Relaxed surfaces of Mn2Ca5O8 (Immm)

Miller indices refer to the conventional cell with roughly a = 6.5 Å, b = 6.7 Å, c = 9.3 Å. A slab's termination, or an adsorbate's site, needn't be the most stable one. Unless it was free, the lattice is the bulk crystal's, which may come from another functional.

A (110) slab (30 Ca, 12 Mn and 48 O atoms), relaxed in r2SCAN+U with the first 30 atoms held:
90
Lattice="9.2554 0 0 0 9.2983 0 0 0 27.0344" pbc="T T F"
O 0 0.007 12.159
O 4.628 4.656 12.159
Mn 0 2.286 12.512
O 2.281 2.286 12.512
Ca 4.628 2.286 12.512
O 6.974 2.286 12.512
Ca 2.314 4.61 12.512
Ca 6.942 4.61 12.512
Ca 0 6.935 12.512
O 2.347 6.935 12.512
Mn 4.628 6.935 12.512
O 6.909 6.935 12.512
Ca 2.314 9.259 12.512
Ca 6.942 9.259 12.512
O 0 4.565 12.865
O 4.628 9.214 12.865
Ca 2.314 2.247 14.836
Ca 6.942 2.247 14.836
O 0 2.601 14.796
Mn 0 4.571 14.836
O 1.957 4.571 14.836
O 7.299 4.571 14.836
Ca 2.314 6.896 14.836
Ca 6.942 6.896 14.836
O 4.628 7.25 14.796
O 2.671 9.221 14.836
Mn 4.628 9.221 14.836
O 6.584 9.221 14.836
O 4.628 1.893 14.876
O 0 6.542 14.876
O 4.628 0.077 7.781
O 0 4.726 7.781
Ca 2.311 0.007 7.866
Ca 6.945 0.007 7.866
O 2.37 2.333 7.878
O 6.885 2.333 7.878
Ca 0 2.417 7.947
Ca 2.317 4.656 7.866
Ca 6.938 4.656 7.866
O 2.257 6.982 7.878
O 6.998 6.982 7.878
Ca 4.628 7.067 7.947
Mn 4.628 2.161 8.082
Mn 0 6.81 8.082
O 0 0.027 8.206
O 4.628 4.676 8.206
Mn 0 0.006 10.179
O 0 1.97 10.236
Ca 2.307 2.321 10.188
Ca 6.948 2.321 10.188
O 4.628 2.677 10.176
O 2.679 4.645 10.172
O 6.576 4.645 10.172
Mn 4.628 4.656 10.179
O 4.628 6.619 10.236
Ca 2.321 6.97 10.188
Ca 6.935 6.97 10.188
O 0 7.326 10.176
O 1.949 9.295 10.172
O 7.307 9.295 10.172
O 0 4.581 16.796
O 4.628 9.23 16.796
Ca 0 2.239 17.156
O 2.347 2.209 17.2
Mn 4.628 2.158 17.162
O 6.908 2.209 17.2
Ca 2.282 4.537 17.165
Ca 6.973 4.537 17.165
Mn 0 6.807 17.162
O 2.28 6.858 17.2
Ca 4.628 6.888 17.156
O 6.975 6.858 17.2
Ca 2.346 9.186 17.165
Ca 6.91 9.186 17.165
O 4.628 4.506 17.361
O 0 9.155 17.361
Mn 4.628 4.497 19.194
Mn 0 9.146 19.194
O 4.628 2.565 19.29
O 0 7.214 19.29
O 0 1.74 19.39
O 2.746 4.489 19.442
O 6.509 4.489 19.442
O 4.628 6.389 19.39
O 1.881 9.138 19.442
O 7.374 9.138 19.442
Ca 2.344 2.167 19.572
Ca 6.911 2.167 19.572
Ca 2.283 6.816 19.572
Ca 6.972 6.816 19.572

A (103) slab (40 Ca, 16 Mn and 64 O atoms, net moment 2 μB), relaxed in r2SCAN+U:
120
Lattice="6.6296 0 0 0 21.6385 0 0 0 26.1747" pbc="T T F"
Ca 1.766 2.38 7.639
Ca 5.138 13.175 7.664
O 0.363 0.802 7.817
O 3.667 11.743 7.896
Mn 6.543 18.253 7.948
O 5.146 16.922 8.337
O 1.734 5.8 8.353
O 1.284 16.902 8.386
O 4.633 5.866 8.472
O 3.31 1.183 8.587
O 0.031 12.045 8.684
Ca 5.199 0.048 8.828
Ca 6.459 4.77 8.902
Ca 5.08 10.366 8.948
Ca 1.907 10.758 8.882
Ca 3.115 15.647 8.931
Ca 1.81 21.169 8.902
Mn 3.188 4.856 9.052
Mn 6.497 15.714 9.148
O 6.623 19.66 9.396
O 5.064 14.488 9.478
O 1.78 3.452 9.569
O 3.35 9.069 9.63
O 4.494 3.429 9.738
O 1.154 14.413 9.713
O 0.109 9.123 9.862
O 3.339 19.837 9.9
Ca 1.707 7.436 9.969
Ca 4.889 7.396 10.123
Mn 3.289 2.069 10.312
Mn 0.061 12.809 10.404
Ca 1.644 18.191 10.419
Ca 4.865 18.216 10.376
O 2.024 0.401 11.01
O 3.238 5.932 10.952
O 6.581 5.986 11.001
O 3.245 16.688 10.965
O 6.551 16.741 10.98
O 4.784 0.268 11.089
O 1.481 11.213 11.131
O 5.413 11.292 11.061
Ca 1.6 4.52 11.641
Mn 0.092 9.911 11.64
Mn 3.342 20.7 11.647
Ca 6.598 20.665 11.646
Ca 4.906 4.569 11.719
Ca 3.323 9.82 11.698
Ca 1.6 15.319 11.834
Ca 4.903 15.279 11.754
O 3.284 2.889 12.22
O 1.404 8.63 12.248
O 5.337 8.646 12.194
O 6.605 13.701 12.221
O 1.898 19.507 12.223
O 4.668 19.417 12.301
O 6.626 3.099 12.7
Mn 0.098 7.077 12.822
O 3.301 13.988 12.786
Ca 1.639 1.5 13.018
Ca 4.97 1.519 13.013
Ca 4.969 12.311 13.128
Ca 1.687 12.325 13.176
Mn 3.358 17.647 13.322
O 3.288 21.529 13.404
O 0.024 10.703 13.46
O 6.589 0.084 13.864
O 5.227 5.023 13.948
O 1.379 5.141 13.858
O 3.335 10.863 13.863
O 1.946 16.138 13.971
O 4.678 16.11 13.959
Ca 3.285 3.911 14.438
Ca 4.976 9.313 14.407
Ca 1.608 20.149 14.378
Ca 4.858 20.21 14.45
Mn 0.059 3.887 14.459
Ca 1.663 9.371 14.495
Mn 3.302 14.8 14.577
Ca 6.578 14.836 14.555
O 1.492 2.625 15.021
O 5.379 2.49 15.102
O 4.697 13.512 15.116
O 1.898 13.61 15.076
O 0.003 7.874 15.151
O 3.298 7.856 15.2
O 3.235 18.745 15.207
O 6.509 18.85 15.397
Ca 5.008 6.386 15.707
Mn 6.608 0.962 15.768
Ca 1.613 6.362 15.753
Mn 3.508 11.751 15.978
Ca 1.582 17.231 16.07
O 0.084 4.713 16.243
Ca 4.938 17.194 16.189
O 3.314 15.635 16.354
O 1.145 21.168 16.385
O 4.663 10.02 16.605
O 6.598 15.684 16.575
O 5.108 21.157 16.554
O 3.333 4.883 16.695
O 1.873 10.082 16.8
Mn 6.489 19.747 16.985
Mn 3.298 8.805 17.099
Ca 5.122 3.428 17.179
Ca 3.118 19.961 17.203
Ca 1.875 2.972 17.263
Ca 6.537 8.823 17.297
Ca 1.71 14.281 17.273
Ca 5.133 13.943 17.422
O 0.006 1.789 17.519
O 1.253 18.859 17.689
O 4.69 7.538 17.808
O 1.905 7.571 17.833
O 3.288 12.735 17.769
O 5.102 18.914 17.791
Mn 3.282 6.231 18.203
O 3.669 2.134 18.279
O 0.266 12.942 18.281
Ca 5.109 0.628 18.495
Ca 1.755 11.508 18.568

A (001) slab (20 Ca, 8 Mn and 32 O atoms), relaxed in r2SCAN+U with the first 30 atoms held:
60
Lattice="6.5197 0 0 0 6.6296 0 0 0 31.5741" pbc="T T F"
Ca 3.26 0 12.138
O 1.85 1.938 12.138
O 4.67 1.938 12.138
Mn 0 3.315 12.138
Mn 3.26 3.315 12.138
O 1.85 4.692 12.138
O 4.67 4.692 12.138
O 3.26 3.315 14.094
O 0 3.315 14.419
O 3.26 0 14.484
Ca 1.63 1.657 14.452
Ca 4.89 1.657 14.452
Ca 1.63 4.972 14.452
Ca 4.89 4.972 14.452
O 0 0 14.809
Mn 0 0 16.765
Mn 3.26 0 16.765
O 1.41 1.377 16.765
O 5.11 1.377 16.765
Ca 0 3.315 16.765
O 1.41 5.253 16.765
O 5.11 5.253 16.765
O 0 0 18.722
O 3.26 0 19.047
Ca 1.63 1.657 19.079
Ca 4.89 1.657 19.079
O 0 3.315 19.112
Ca 1.63 4.972 19.079
Ca 4.89 4.972 19.079
O 3.26 3.315 19.436
Ca 0 3.315 7.337
Mn 3.26 0 7.572
O 1.37 1.321 7.551
O 5.15 1.321 7.551
O 1.37 5.309 7.551
O 5.15 5.309 7.551
Mn 0 0 7.735
O 0 0 9.573
O 3.26 0 9.798
Ca 1.64 1.687 9.812
Ca 4.88 1.687 9.812
O 0 3.315 9.789
Ca 1.64 4.942 9.812
Ca 4.88 4.942 9.812
O 3.26 3.315 10.19
Ca 3.26 0 21.385
O 1.859 1.944 21.392
O 4.66 1.944 21.392
Mn 0 3.315 21.397
Mn 3.26 3.315 21.397
O 1.859 4.686 21.392
O 4.66 4.686 21.392
O 3.26 3.315 23.409
Ca 1.59 1.632 23.646
Ca 4.93 1.632 23.646
O 0 3.315 23.58
Ca 1.59 4.998 23.646
Ca 4.93 4.998 23.646
O 3.26 0 23.658
O 0 0 23.914

A (112) slab (40 Ca, 16 Mn and 64 O atoms), relaxed in r2SCAN+U with the first 60 atoms held:
120
Lattice="9.2983 0 0 -0.1554 13.1186 0 0 0 26.7799" pbc="T T F"
O 2.756 3.207 10.846
Mn 4.727 3.235 10.818
O 6.698 3.264 10.79
Ca 0.039 6.515 10.818
O 2.363 6.538 10.841
Ca 4.688 6.515 10.818
O 7.013 6.492 10.795
O 2.679 9.767 10.846
Mn 4.649 9.795 10.818
O 6.62 9.823 10.79
Ca -0.039 13.074 10.818
O 2.286 13.097 10.841
Ca 4.61 13.074 10.818
O 6.935 13.051 10.795
O 4.72 1.839 12.208
O 4.727 4.616 12.204
O 4.642 8.398 12.208
O 4.649 11.175 12.204
Mn 2.441 1.588 12.458
Ca 7.09 1.588 12.458
Ca 2.402 4.868 12.458
Ca 7.051 4.868 12.458
Mn 2.363 8.148 12.458
Ca 7.013 8.148 12.458
Ca 2.325 11.427 12.458
Ca 6.974 11.427 12.458
O 0.162 1.338 12.707
O 0.078 5.12 12.711
O 0.085 7.897 12.707
O 0 11.679 12.711
Ca 0.117 3.221 14.097
O 2.441 3.198 14.074
Ca 4.766 3.221 14.097
O 7.09 3.244 14.121
Mn 0.078 6.5 14.097
O 2.048 6.529 14.069
O 7.405 6.472 14.126
Ca 0.039 9.78 14.097
O 2.363 9.757 14.074
Ca 4.688 9.78 14.097
O 7.013 9.803 14.121
O 7.328 13.031 14.126
Mn 0 13.06 14.097
O 1.971 13.088 14.069
O 0.155 1.322 15.484
O 0.071 5.104 15.488
O 0.078 7.881 15.484
O -0.007 11.663 15.488
Ca 2.48 1.574 15.737
Ca 7.129 1.574 15.737
Ca 2.441 4.853 15.737
Mn 7.09 4.853 15.737
Ca 2.402 8.133 15.737
Ca 7.051 8.133 15.737
Ca 2.363 11.413 15.737
Mn 7.013 11.413 15.737
O 4.805 1.826 15.99
O 4.812 4.603 15.986
O 4.727 8.385 15.99
O 4.734 11.162 15.986
Ca 0.125 3.28 7.562
O 2.43 3.263 7.619
Ca 4.685 3.357 7.616
O 1.681 6.45 7.648
Ca 0.048 9.84 7.562
O 2.352 9.822 7.619
Ca 4.607 9.917 7.616
O 1.603 13.01 7.648
O 7.023 3.485 7.861
O 7.334 6.221 7.948
O 6.945 10.044 7.861
O 7.256 12.78 7.948
Mn 9.221 6.416 7.975
Mn 9.143 12.976 7.975
O 0.011 1.521 8.932
O -0.067 8.081 8.932
Ca 2.406 1.593 9.085
Ca 7.006 1.599 9.119
O 0.014 4.87 9.136
Ca 2.371 4.866 9.143
Ca 2.328 8.152 9.085
Ca 6.929 8.159 9.119
O -0.063 11.429 9.136
Ca 2.293 11.425 9.143
Mn 7.011 4.813 9.205
Mn 6.933 11.372 9.205
O 4.725 1.88 9.382
O 4.749 4.64 9.443
O 4.648 8.439 9.382
O 4.671 11.2 9.443
O 7.12 3.312 17.279
O 7.094 6.334 17.316
O 7.042 9.872 17.279
O 7.016 12.894 17.316
O 2.287 3.2 17.417
Mn 4.853 3.229 17.395
Ca 4.859 6.507 17.43
O 2.209 9.76 17.417
Mn 4.775 9.788 17.395
Ca 4.781 13.067 17.43
Ca 0.031 6.418 17.501
O 2.472 6.458 17.489
Ca -0.047 12.977 17.501
O 2.395 13.017 17.489
Ca 0 3.035 17.698
Ca -0.078 9.594 17.698
Mn 2.547 1.578 18.549
Mn 2.469 8.138 18.549
O 4.357 1.82 18.69
O 4.279 8.379 18.69
O 4.738 4.614 18.761
O 4.661 11.174 18.761
O 0.815 1.442 18.997
O 0.1 4.759 18.972
Ca 7.044 4.768 18.973
O 0.738 8.001 18.997
O 0.022 11.318 18.972
Ca 6.967 11.327 18.973
Ca 2.413 4.771 19.084
Ca 2.335 11.33 19.084
